Relaxed structures from a DFT study of an adatom of Al on free-standing monolayer InSe

They can include metastable forms and reference structures, such as a clean host or a free molecule. Learned potentials proposed many of the starting structures, and made any amorphous part.

A slab (AlIn72Se72, charge +1), relaxed in r2SCAN+rVV10:
145
Lattice="24.0428 0 0 -12.0214 20.8217 0 0 0 21" pbc="T T F"
Se 0.003 2.377 6.909
Se -9.961 19.635 6.911
Se 9.963 19.633 6.904
Se 4.025 2.323 6.99
Se 8.024 2.315 7.026
Se 12.022 2.313 7.033
Se 16.022 2.315 7.025
Se 20.021 2.323 6.989
Se -2.007 5.802 7.013
Se 2.011 5.802 7.013
Se 6.016 5.791 7.026
Se 10.021 5.785 7.033
Se 14.024 5.785 7.033
Se 18.029 5.791 7.025
Se -4.007 9.259 7.031
Se 0.001 9.263 7.025
Se 4.009 9.259 7.031
Se 8.014 9.255 7.033
Se 12.023 9.253 7.033
Se 16.031 9.255 7.033
Se -6.006 12.722 7.031
Se -2.001 12.726 7.032
Se 2.003 12.725 7.032
Se 6.008 12.721 7.031
Se 10.016 12.717 7.026
Se 14.03 12.718 7.026
Se -8.001 16.182 7.014
Se -3.999 16.191 7.025
Se 0 16.193 7.032
Se 3.999 16.19 7.024
Se 8.002 16.181 7.012
Se 12.022 16.177 6.989
Se -5.991 19.662 7.013
Se -1.998 19.664 7.031
Se 2 19.663 7.03
Se 5.994 19.661 7.012
In 24.04 -0.001 7.994
In 4.017 0.004 8.238
In 20.03 0.002 8.236
In -2.008 3.475 8.236
In 2.012 3.477 8.237
In 10.017 17.344 8.236
In 14.027 17.344 8.237
In 8.028 0.004 8.302
In 12.023 0.001 8.311
In 16.018 0.003 8.3
In 6.026 3.479 8.291
In 10.025 3.475 8.309
In 14.021 3.474 8.308
In 18.02 3.478 8.29
In -4.014 6.95 8.302
In 4.017 6.95 8.302
In 8.022 6.944 8.309
In 12.023 6.941 8.312
In 16.024 6.944 8.309
In 0.002 6.953 8.289
In -6.01 10.411 8.311
In -2.003 10.415 8.308
In 2.005 10.415 8.308
In 6.013 10.411 8.311
In 10.02 10.405 8.309
In 14.026 10.405 8.309
In -8.01 13.87 8.303
In -4.003 13.879 8.308
In 0.001 13.881 8.31
In 4.005 13.879 8.307
In 8.012 13.87 8.301
In 12.022 13.866 8.291
In -5.999 17.347 8.29
In 2.001 17.35 8.307
In 6.001 17.345 8.287
In -1.999 17.35 8.308
In 24.038 -0.002 10.752
In 4.052 0.04 11.028
In 19.998 0.034 11.027
In 2.061 3.489 11.027
In 21.984 3.489 11.026
In 10.029 17.301 11.027
In 14.012 17.292 11.028
In 8.024 0.005 11.088
In 12.024 0.001 11.097
In 16.023 0.004 11.086
In 6.042 3.488 11.078
In 10.028 3.475 11.095
In 14.02 3.474 11.094
In 18.006 3.486 11.077
In 0.001 6.945 11.072
In 4.016 6.947 11.088
In 8.023 6.946 11.095
In 12.024 6.941 11.098
In 16.024 6.945 11.095
In 20.03 6.946 11.088
In -6.01 10.411 11.097
In -2.002 10.413 11.093
In 2.004 10.412 11.093
In 6.013 10.412 11.098
In 10.019 10.404 11.095
In 14.027 10.404 11.095
In -4.005 13.881 11.093
In 0.001 13.882 11.095
In 4.007 13.882 11.093
In 8.015 13.874 11.087
In 12.022 13.851 11.078
In 16.03 13.872 11.089
In 6.007 17.349 11.07
In -6.006 17.35 11.073
In -2.002 17.351 11.093
In 2.004 17.35 11.092
Se 0.001 2.229 12.228
Se -10.091 19.708 12.228
Se 10.092 19.707 12.233
Se 4.016 2.319 12.342
Se 20.032 2.314 12.341
Se -1.995 5.76 12.344
Se 1.998 5.76 12.345
Se -8.031 16.214 12.345
Se 8.032 16.214 12.343
Se 12.02 16.19 12.343
Se -6.033 19.672 12.346
Se 6.037 19.671 12.342
Se 8.017 2.314 12.368
Se 12.024 2.313 12.375
Se 16.03 2.313 12.366
Se 6.013 5.785 12.368
Se 10.02 5.784 12.375
Se 14.027 5.784 12.374
Se 18.034 5.783 12.367
Se -4.003 9.25 12.371
Se 0.001 9.243 12.366
Se 4.006 9.251 12.371
Se 8.015 9.256 12.375
Se 12.023 9.255 12.375
Se 16.031 9.255 12.375
Se -6.012 12.729 12.372
Se -2.003 12.724 12.372
Se 2.006 12.724 12.372
Se 6.014 12.731 12.371
Se 10.019 12.725 12.367
Se 14.026 12.725 12.368
Se -4.016 16.201 12.366
Se 0.001 16.196 12.372
Se 4.018 16.201 12.365
Se -2.007 19.665 12.371
Se 2.012 19.665 12.37
Al 0.021 0.01 14.096

A slab (AlIn72Se72, net moment 1 μB), relaxed in HSE06:
145
Lattice="24.2335 0 0 -12.1167 20.9868 0 0 0 21" pbc="T T F"
Se 0.014 2.34 6.987
Se 4.052 2.332 7.047
Se 16.142 2.332 7.048
Se 20.179 2.341 6.988
Se 2.026 5.842 7.047
Se 18.168 5.841 7.048
Se -2.02 5.866 7.006
Se -4.042 9.339 7.048
Se 0.002 9.339 7.048
Se -8.07 16.315 7.048
Se 4.03 16.315 7.048
Se 8.071 16.311 7.047
Se 12.123 16.311 7.048
Se -10.066 19.803 7.006
Se -6.048 19.818 7.048
Se 2.008 19.818 7.048
Se 6.026 19.803 7.006
Se 10.097 19.804 6.988
Se 8.081 2.333 7.057
Se 12.114 2.333 7.057
Se 6.062 5.832 7.058
Se 10.097 5.831 7.061
Se 14.132 5.832 7.059
Se 4.041 9.33 7.057
Se 8.079 9.327 7.061
Se 12.116 9.327 7.061
Se 16.153 9.33 7.058
Se -6.058 12.826 7.054
Se -2.02 12.829 7.051
Se 2.018 12.826 7.054
Se 6.057 12.822 7.057
Se 10.097 12.821 7.059
Se 14.137 12.822 7.057
Se -4.036 16.321 7.051
Se -0.003 16.321 7.051
Se -2.02 19.82 7.054
In -2.019 3.518 8.187
In -12.1 20.977 8.187
In 8.06 20.977 8.186
In 8.083 0.001 8.309
In 12.111 0.001 8.309
In 2.025 3.501 8.261
In 6.07 3.503 8.31
In 10.097 3.501 8.314
In 14.124 3.503 8.311
In 18.169 3.501 8.262
In -4.041 7.01 8.289
In 0.002 7.01 8.288
In 4.049 7.003 8.31
In 8.082 6.998 8.316
In 12.113 6.998 8.316
In 16.145 7.003 8.311
In -6.062 10.498 8.309
In -2.02 10.501 8.303
In 2.022 10.498 8.308
In 6.06 10.492 8.314
In 10.097 10.489 8.316
In 14.134 10.492 8.314
In -8.076 13.986 8.309
In -4.038 13.992 8.308
In -0.001 13.992 8.308
In 4.036 13.986 8.309
In 8.076 13.978 8.31
In 12.118 13.978 8.311
In -10.087 17.48 8.288
In -6.052 17.485 8.303
In -2.02 17.488 8.308
In 2.012 17.485 8.304
In 6.047 17.48 8.288
In 10.097 17.482 8.262
In -8.065 20.982 8.288
In 4.025 20.982 8.289
In -2.019 3.562 10.979
In -12.062 20.955 10.979
In 8.022 20.954 10.978
In 4.053 -0.002 11.091
In 8.082 0 11.11
In 12.112 0 11.111
In 16.141 -0.002 11.092
In 2.092 3.54 11.072
In 6.075 3.504 11.113
In 10.097 3.5 11.116
In 14.119 3.504 11.114
In 18.102 3.54 11.073
In -4.045 7.009 11.092
In 0.006 7.009 11.091
In 4.052 7.007 11.113
In 8.082 6.998 11.118
In 12.112 6.998 11.119
In 16.142 7.007 11.114
In -6.061 10.497 11.111
In -2.02 10.499 11.105
In 2.021 10.497 11.11
In 6.06 10.492 11.116
In 10.097 10.489 11.118
In 14.134 10.492 11.117
In -8.076 13.988 11.111
In -4.038 13.992 11.109
In -0.001 13.992 11.109
In 4.036 13.987 11.11
In 8.074 13.973 11.114
In 12.12 13.974 11.114
In 10.097 17.405 11.073
In -10.089 17.478 11.091
In -6.054 17.486 11.105
In -2.02 17.488 11.109
In 2.014 17.486 11.105
In 6.049 17.477 11.091
Se -0.035 2.312 12.273
Se 20.23 2.311 12.272
Se -2.02 5.815 12.334
Se -10.111 19.829 12.334
Se 6.071 19.828 12.334
Se 10.097 19.862 12.273
Se 4.039 2.327 12.359
Se 8.079 2.329 12.371
Se 12.115 2.329 12.371
Se 16.155 2.327 12.36
Se 2.015 5.832 12.359
Se 6.058 5.83 12.372
Se 10.097 5.829 12.374
Se 14.136 5.83 12.372
Se 18.179 5.832 12.36
Se -4.037 9.324 12.359
Se -0.002 9.323 12.359
Se 4.037 9.33 12.371
Se 8.077 9.328 12.374
Se 12.117 9.328 12.374
Se 16.157 9.33 12.371
Se -6.057 12.826 12.367
Se -2.02 12.825 12.364
Se 2.018 12.826 12.366
Se 6.055 12.826 12.371
Se 10.097 12.825 12.372
Se 14.139 12.826 12.371
Se -8.081 16.327 12.359
Se -4.04 16.323 12.364
Se 0 16.323 12.364
Se 4.041 16.327 12.359
Se 8.073 16.326 12.359
Se 12.12 16.326 12.36
Se -6.063 19.821 12.359
Se -2.02 19.819 12.367
Se 2.024 19.821 12.359
Al 22.212 1.167 14.013

A slab (AlIn72Se72, net moment 1 μB), relaxed in HSE06:
145
Lattice="24.2335 0 0 -12.1167 20.9868 0 0 0 21" pbc="T T F"
Se -0.001 2.399 6.925
Se -10.04 19.786 6.926
Se 10.039 19.787 6.929
Se 4.056 2.341 7.008
Se 8.087 2.332 7.041
Se 12.117 2.33 7.048
Se 16.147 2.332 7.044
Se 20.176 2.342 7.011
Se -2.025 5.849 7.032
Se 2.025 5.849 7.031
Se 6.063 5.837 7.041
Se 10.099 5.831 7.047
Se 14.134 5.83 7.048
Se 18.17 5.837 7.043
Se -4.04 9.333 7.048
Se 0 9.337 7.042
Se 4.04 9.333 7.048
Se 8.076 9.329 7.048
Se 12.117 9.325 7.048
Se 16.157 9.328 7.049
Se -6.054 12.822 7.048
Se -2.018 12.826 7.049
Se 2.018 12.827 7.05
Se 6.054 12.822 7.05
Se 10.093 12.818 7.044
Se 14.14 12.817 7.043
Se -8.064 16.308 7.033
Se -4.031 16.318 7.043
Se 4.031 16.319 7.045
Se 8.063 16.308 7.035
Se 12.116 16.302 7.01
Se -6.039 19.815 7.031
Se -2.014 19.819 7.048
Se 6.039 19.816 7.035
Se 0.001 16.322 7.05
Se 2.015 19.819 7.05
In 0 0 7.973
In 4.049 0.004 8.235
In 20.184 0.004 8.238
In 2.028 3.505 8.234
In 22.205 3.505 8.235
In 10.096 17.477 8.237
In 14.138 17.477 8.236
In 8.09 0.003 8.297
In 12.117 0.001 8.306
In 16.143 0.003 8.3
In 6.074 3.507 8.284
In 10.103 3.501 8.301
In 14.13 3.501 8.302
In 18.159 3.507 8.287
In 0 7.009 8.286
In 4.048 7.005 8.297
In 8.084 6.999 8.301
In 12.116 6.995 8.304
In 16.149 6.999 8.302
In 20.185 7.005 8.298
In -6.059 10.493 8.305
In -2.02 10.497 8.303
In 2.02 10.497 8.303
In 6.059 10.493 8.306
In 10.097 10.486 8.302
In 14.136 10.486 8.302
In -4.036 13.989 8.303
In 0 13.991 8.306
In 4.036 13.989 8.305
In 8.074 13.978 8.3
In 12.117 13.972 8.287
In 16.159 13.978 8.299
In -6.047 17.482 8.287
In -2.016 17.487 8.303
In 2.016 17.487 8.305
In 6.047 17.482 8.29
In 0.002 0.001 10.744
In 4.081 0.039 11.043
In 20.151 0.041 11.046
In 2.074 3.514 11.043
In 22.158 3.515 11.044
In 10.111 17.43 11.046
In 14.123 17.431 11.044
In 8.085 0.003 11.1
In 12.116 0.001 11.108
In 16.147 0.004 11.103
In 6.088 3.515 11.088
In 10.104 3.501 11.103
In 14.128 3.502 11.104
In 18.144 3.516 11.091
In 0 6.999 11.086
In 4.046 7 11.099
In 8.084 7 11.103
In 12.116 6.995 11.106
In 16.148 7 11.104
In 20.187 7.001 11.101
In -6.059 10.493 11.108
In -2.019 10.495 11.104
In 2.019 10.495 11.104
In 6.059 10.493 11.108
In 10.097 10.484 11.105
In 14.136 10.484 11.105
In -4.037 13.991 11.105
In 0 13.991 11.107
In 4.037 13.991 11.107
In 8.077 13.982 11.103
In 12.117 13.955 11.091
In 16.157 13.982 11.101
In -6.056 17.487 11.086
In -2.019 17.488 11.105
In 2.019 17.488 11.107
In 6.055 17.487 11.09
Se 0 2.238 12.217
Se -10.179 19.867 12.216
Se 10.18 19.868 12.215
Se 4.049 2.338 12.334
Se 20.184 2.34 12.337
Se -2.013 5.808 12.337
Se 2.013 5.807 12.336
Se -8.094 16.339 12.337
Se 8.094 16.339 12.34
Se 12.118 16.309 12.337
Se -6.081 19.827 12.336
Se 6.08 19.827 12.34
Se 8.08 2.333 12.355
Se 12.116 2.332 12.362
Se 16.152 2.333 12.358
Se 6.06 5.831 12.355
Se 10.097 5.83 12.36
Se 14.135 5.83 12.361
Se 18.173 5.832 12.357
Se -4.036 9.324 12.36
Se 0 9.317 12.355
Se 4.036 9.323 12.36
Se 8.077 9.327 12.363
Se 12.117 9.326 12.362
Se 16.156 9.328 12.363
Se -6.06 12.829 12.36
Se -2.02 12.825 12.361
Se 2.02 12.824 12.361
Se 6.059 12.828 12.362
Se 10.097 12.821 12.358
Se 14.137 12.822 12.357
Se -4.048 16.328 12.356
Se -0.001 16.324 12.362
Se 4.047 16.328 12.358
Se -2.024 19.82 12.36
Se 2.023 19.82 12.362
Al 12.109 20.979 14.075

A slab (AlIn72Se72, net moment 1 μB), relaxed in HSE06:
145
Lattice="24.2335 0 0 -12.1167 20.9868 0 0 0 21" pbc="T T F"
Se 4.03 2.426 6.845
Se -5.98 19.765 6.844
Se 8.082 2.334 6.944
Se 0.007 2.323 7.018
Se 12.129 2.334 6.961
Se 16.167 2.334 6.986
Se 20.202 2.336 6.998
Se -2.017 5.825 6.996
Se 10.106 5.839 6.962
Se 14.145 5.834 6.98
Se 18.18 5.83 6.994
Se 2.014 5.851 6.974
Se 6.07 5.858 6.955
Se -4.038 9.327 6.996
Se -0.002 9.332 6.983
Se 4.042 9.341 6.973
Se 8.088 9.345 6.974
Se 12.124 9.336 6.988
Se 16.159 9.331 6.995
Se -6.061 12.828 6.997
Se -2.016 12.82 6.983
Se 2.024 12.827 6.981
Se 6.066 12.832 6.985
Se 10.108 12.84 6.994
Se 14.145 12.829 6.999
Se -8.082 16.332 7.019
Se -4.023 16.306 6.973
Se 0.014 16.318 6.972
Se 4.049 16.325 6.984
Se 8.076 16.321 6.972
Se 12.158 16.351 7.031
Se -1.989 19.816 6.954
Se 2.04 19.82 6.972
Se 6.077 19.822 6.993
Se 10.143 19.842 7.028
Se -10.023 19.863 6.972
In 12.128 0.001 8.218
In 16.162 0.002 8.236
In 20.212 0.005 8.237
In 4.207 0.096 8.171
In 2.057 3.509 8.214
In 6.042 3.5 8.176
In 10.095 3.496 8.203
In 14.136 3.499 8.228
In 18.178 3.5 8.248
In -4.034 6.996 8.249
In 0.005 7.003 8.241
In 4.047 7.002 8.218
In 8.085 7.004 8.219
In 12.118 6.994 8.229
In 16.158 6.996 8.243
In -6.055 10.497 8.249
In -2.015 10.495 8.244
In 2.022 10.494 8.233
In 6.062 10.494 8.231
In 10.102 10.497 8.238
In 14.14 10.494 8.249
In -4.03 13.991 8.241
In 0.003 13.992 8.233
In 4.04 13.991 8.235
In 8.08 13.995 8.24
In 12.131 14.002 8.239
In -6.029 17.515 8.214
In -2.009 17.491 8.218
In 2.022 17.491 8.23
In 6.063 17.488 8.239
In 10.095 17.488 8.207
In -4.045 20.97 8.176
In -2.01 3.498 8.256
In -8.072 13.998 8.257
In -10.053 17.578 8.26
In -12.019 20.979 8.259
In 12.105 0 11.016
In 16.131 0.002 11.036
In 20.115 0.031 11.037
In 2.057 3.484 11.019
In 6.035 3.473 10.979
In 10.09 3.493 11.001
In 14.127 3.498 11.028
In 18.167 3.505 11.048
In -4.034 6.995 11.048
In 0.005 6.993 11.039
In 4.046 6.989 11.018
In 8.073 6.985 11.017
In 12.113 6.986 11.029
In 16.154 6.994 11.042
In -6.056 10.497 11.048
In -2.016 10.495 11.043
In 2.019 10.489 11.033
In 6.055 10.482 11.03
In 10.087 10.471 11.037
In 14.139 10.482 11.05
In 12.105 13.906 11.039
In -4.038 13.997 11.039
In -0.004 13.993 11.033
In 4.031 13.986 11.034
In 8.065 13.977 11.041
In -6.05 17.528 11.018
In -2.021 17.497 11.018
In 2.008 17.491 11.029
In 6.039 17.485 11.04
In 10.033 17.454 10.993
In -8.184 20.928 11.011
In -4.073 20.977 10.978
In -2.016 3.494 11.052
In -8.078 13.995 11.053
In -10.078 17.541 11.063
In -12.061 20.976 11.063
Se 8.066 2.324 12.23
Se 0.019 2.33 12.287
Se 4.053 2.319 12.273
Se 12.106 2.333 12.27
Se 16.146 2.332 12.29
Se 20.188 2.336 12.314
Se -2.015 5.827 12.301
Se 2.027 5.822 12.273
Se 6.061 5.814 12.256
Se 10.093 5.819 12.271
Se 14.133 5.827 12.288
Se 18.174 5.833 12.301
Se -4.036 9.328 12.299
Se 0.003 9.326 12.293
Se 4.038 9.32 12.283
Se 8.071 9.314 12.287
Se 12.113 9.318 12.291
Se 16.159 9.324 12.302
Se -6.057 12.83 12.302
Se -2.019 12.828 12.293
Se 2.015 12.822 12.287
Se 6.05 12.816 12.289
Se 10.077 12.802 12.307
Se 14.138 12.817 12.316
Se -8.069 16.339 12.288
Se -4.041 16.334 12.273
Se -0.007 16.325 12.282
Se 4.026 16.319 12.289
Se 8.056 16.311 12.307
Se 12.084 16.304 12.258
Se -6.065 19.839 12.272
Se -2.032 19.83 12.255
Se 2.004 19.821 12.285
Se 6.028 19.814 12.305
Se 10.064 19.803 12.26
Se -10.37 19.661 12.631
Al 11.901 18.527 14.156

A slab (AlIn72Se72, charge -1), relaxed in r2SCAN+rVV10:
145
Lattice="24.0428 0 0 -12.0214 20.8217 0 0 0 21" pbc="T T F"
Se 4.003 2.425 6.785
Se -5.93 19.606 6.756
Se 8.023 2.315 6.906
Se 12.041 2.308 6.942
Se 6.025 5.84 6.903
Se 10.032 5.788 6.926
Se 4.001 9.282 6.943
Se 8.022 9.282 6.93
Se 8.005 16.188 6.939
Se -1.984 19.663 6.938
Se 0.039 2.26 7.028
Se 16.054 2.302 6.985
Se 20.065 2.295 6.997
Se -1.992 5.752 6.996
Se 1.998 5.801 6.956
Se 14.043 5.773 6.961
Se 18.048 5.763 6.984
Se -4.009 9.238 6.983
Se 16.035 9.239 6.978
Se -0.013 9.259 6.965
Se 12.032 9.253 6.96
Se -6.031 12.724 6.988
Se -2.023 12.724 6.972
Se 1.989 12.732 6.959
Se 6.01 12.74 6.964
Se 10.024 12.746 6.959
Se 14.033 12.715 6.973
Se -4.021 16.179 6.954
Se -0.006 16.193 6.951
Se 4.003 16.2 6.968
Se -9.943 19.692 7.017
Se 2.013 19.666 6.967
Se 6.026 19.659 6.977
Se 10.062 19.68 7.033
Se -8.091 16.224 7.097
Se 12.107 16.245 7.115
In 4.211 0.11 8.141
In 5.988 3.49 8.135
In 12.018 -0.002 8.229
In 2.052 3.463 8.231
In 10.015 3.462 8.191
In 14.035 3.456 8.236
In 0.008 6.941 8.246
In 12.028 6.929 8.221
In 16.043 6.922 8.248
In 4.012 6.954 8.204
In 8.027 6.957 8.193
In -2.01 10.412 8.248
In 1.994 10.416 8.231
In 6.013 10.417 8.219
In 10.023 10.422 8.218
In 14.032 10.406 8.247
In -0.016 13.887 8.235
In 3.996 13.884 8.234
In 8.018 13.896 8.241
In 6.019 17.346 8.243
In -6.01 17.406 8.206
In -2.019 17.353 8.215
In 1.992 17.352 8.235
In 9.999 17.35 8.232
In -4.05 20.797 8.158
In -1.952 3.426 8.275
In 18.066 3.448 8.265
In -3.99 6.919 8.26
In -6.009 10.406 8.254
In -4.024 13.888 8.252
In 12.036 13.878 8.251
In 16.013 13.881 8.283
In 4.022 20.805 8.253
In 8.037 20.801 8.282
In -11.943 20.78 8.424
In -9.989 17.517 8.459
In 3.721 0.131 10.897
In 6.004 3.501 10.921
In -4.171 20.807 10.95
In 14.029 3.448 11.02
In 2.062 3.529 11.033
In 10.009 3.452 10.973
In -3.98 6.904 11.045
In 0 6.948 11.029
In 8.018 6.945 10.975
In 12.023 6.915 11.004
In 16.044 6.911 11.032
In 4.022 6.969 10.989
In -2.019 10.422 11.032
In 1.988 10.418 11.016
In 6.009 10.417 11.003
In 9.998 10.377 11.001
In 14.029 10.382 11.033
In 18.037 10.394 11.039
In 11.98 13.746 11.024
In -4.048 13.907 11.036
In -0.03 13.894 11.02
In 3.982 13.882 11.017
In 8.003 13.886 11.031
In 5.994 17.339 11.034
In 9.956 17.331 10.995
In -6.081 17.417 10.997
In -2.05 17.366 10.999
In 1.969 17.353 11.019
In -0.059 20.817 11.012
In 3.994 20.801 11.038
In 0.822 0.013 11.15
In -1.924 3.376 11.058
In 18.071 3.437 11.05
In 16.001 13.858 11.06
In 8.018 20.784 11.07
In 13.964 17.424 11.295
Se 10.165 19.691 12.128
Se 7.987 2.31 12.205
Se 6.028 5.808 12.244
Se -6.234 19.742 12.207
Se -2.106 19.689 12.241
Se 0.115 2.316 12.339
Se 12.005 2.312 12.28
Se 16.033 2.299 12.304
Se 20.067 2.283 12.337
Se 4.079 2.406 12.282
Se -1.975 5.739 12.3
Se 10.008 5.766 12.257
Se 14.024 5.765 12.293
Se 18.045 5.76 12.316
Se 2.028 5.853 12.298
Se -4.002 9.231 12.308
Se 8 9.24 12.279
Se 12.007 9.227 12.281
Se 16.032 9.225 12.308
Se -0.013 9.27 12.301
Se 4.005 9.278 12.28
Se -6.019 12.703 12.32
Se -2.033 12.743 12.299
Se 1.976 12.733 12.292
Se 5.99 12.725 12.285
Se 9.963 12.657 12.315
Se 14.006 12.676 12.339
Se 11.899 16.051 12.294
Se -7.993 16.159 12.333
Se -4.064 16.238 12.275
Se -0.044 16.21 12.288
Se 3.972 16.193 12.294
Se 7.98 16.183 12.333
Se 5.984 19.64 12.329
Se 1.956 19.666 12.291
Se -10.533 19.185 13.192
Al 11.327 18.303 14.244

A slab (AlIn72Se72, charge -1), relaxed in r2SCAN+rVV10:
145
Lattice="24.0428 0 0 -12.0214 20.8217 0 0 0 21" pbc="T T F"
Se 19.951 2.255 6.757
Se -1.999 5.897 6.791
Se 16.008 2.314 6.939
Se 14.002 5.78 6.94
Se 18.024 5.787 6.908
Se -4.023 9.314 6.902
Se 16.011 9.261 6.923
Se -6.021 12.756 6.927
Se -1.998 12.755 6.945
Se -6.002 19.66 6.939
Se -0.082 2.345 7.025
Se 3.961 2.33 7.041
Se 7.995 2.31 6.977
Se 12.009 2.317 6.966
Se 1.963 5.735 7.032
Se 5.978 5.766 7.001
Se 9.988 5.775 6.985
Se 3.993 9.225 7.003
Se 7.994 9.236 6.988
Se 11.998 9.246 6.96
Se 0.004 9.274 6.96
Se 2.015 12.731 6.972
Se 6.009 12.711 6.99
Se 10.006 12.712 6.981
Se 14.01 12.726 6.958
Se -8.023 16.219 6.957
Se -4.008 16.213 6.963
Se 0.013 16.205 6.963
Se 4.025 16.196 6.979
Se 8.03 16.196 6.993
Se 12.008 16.188 6.975
Se -2.001 19.672 6.97
Se 2.009 19.665 6.954
Se 6.024 19.651 6.961
Se -10.106 19.72 7.115
Se 10.091 19.696 7.1
In 21.827 3.583 8.15
In -3.985 6.965 8.135
In 12.032 0.003 8.235
In 16.043 0.006 8.218
In 20.034 0.06 8.212
In 18.074 3.446 8.161
In 14.026 3.471 8.228
In -0.05 6.937 8.236
In 12.009 6.928 8.234
In 16.029 6.935 8.189
In -2.012 10.428 8.205
In 14.015 10.402 8.218
In 18.017 10.431 8.19
In -8.022 13.895 8.215
In -4.012 13.89 8.218
In 0.007 13.889 8.236
In 12.012 13.878 8.248
In -6.016 17.367 8.24
In -1.995 17.356 8.235
In 2.018 17.36 8.24
In 14.006 17.352 8.249
In -7.997 20.818 8.235
In -4.017 20.819 8.244
In 5.989 3.453 8.287
In 10 3.455 8.252
In 3.954 6.898 8.28
In 7.977 6.92 8.267
In 1.993 10.413 8.252
In 5.991 10.392 8.267
In 10 10.395 8.251
In 4.011 13.885 8.256
In 8.01 13.879 8.261
In 6.025 17.36 8.26
In 10.029 17.354 8.288
In 1.924 3.432 8.423
In -0.033 0.165 8.462
In -1.725 3.623 10.909
In -4.008 6.981 10.921
In 12.055 0.005 11.019
In 16.075 0.019 11.003
In 20.11 0.07 11.003
In 10.031 3.452 11.037
In 14.084 3.468 11.011
In 18.198 3.458 10.952
In 12.015 6.921 11.019
In 16.034 6.925 10.971
In -0.062 7.007 11.038
In -2.024 10.445 10.991
In 2 10.422 11.035
In 9.999 10.383 11.034
In 14.019 10.387 11.002
In 18.022 10.42 10.972
In -7.998 13.85 10.998
In -4.009 13.89 11.002
In 0.013 13.893 11.021
In 4.019 13.896 11.04
In 8.007 13.867 11.046
In 12.014 13.853 11.034
In 14.062 17.218 11.021
In -6.001 17.358 11.029
In -1.982 17.355 11.019
In 2.032 17.369 11.025
In 6.049 17.38 11.044
In -7.955 20.8 10.999
In -3.992 20.812 11.035
In 6.008 3.432 11.076
In 1.168 3.489 11.141
In 3.924 6.849 11.063
In 7.973 6.909 11.053
In 5.98 10.377 11.051
In 10.042 17.331 11.065
In 0.067 0.07 11.299
Se 3.864 2.338 12.128
Se 16.131 2.342 12.242
Se 20.261 2.395 12.214
Se 18.055 5.785 12.205
Se -4.032 9.286 12.244
Se 8.044 2.29 12.331
Se 12.068 2.318 12.291
Se 1.883 5.786 12.339
Se 5.977 5.755 12.34
Se 10.012 5.772 12.303
Se 14.039 5.785 12.279
Se -2.084 5.897 12.291
Se 3.974 9.211 12.307
Se 7.999 9.232 12.319
Se 12.02 9.237 12.292
Se 16.034 9.239 12.255
Se -0.03 9.331 12.302
Se -6.001 12.714 12.278
Se 2.012 12.745 12.308
Se 6.002 12.705 12.316
Se 10.012 12.696 12.311
Se 14.037 12.698 12.28
Se -2.006 12.753 12.282
Se -7.963 16.13 12.312
Se 12.039 16.147 12.339
Se -3.989 16.198 12.286
Se 0.024 16.208 12.296
Se 4.033 16.217 12.307
Se 8.021 16.175 12.327
Se -9.894 19.516 12.301
Se 10 19.631 12.339
Se -5.976 19.653 12.333
Se -1.97 19.666 12.294
Se 2.046 19.685 12.291
Se 6.068 19.713 12.279
Se 0.514 1.842 13.184
Al 2.7 0.959 14.243
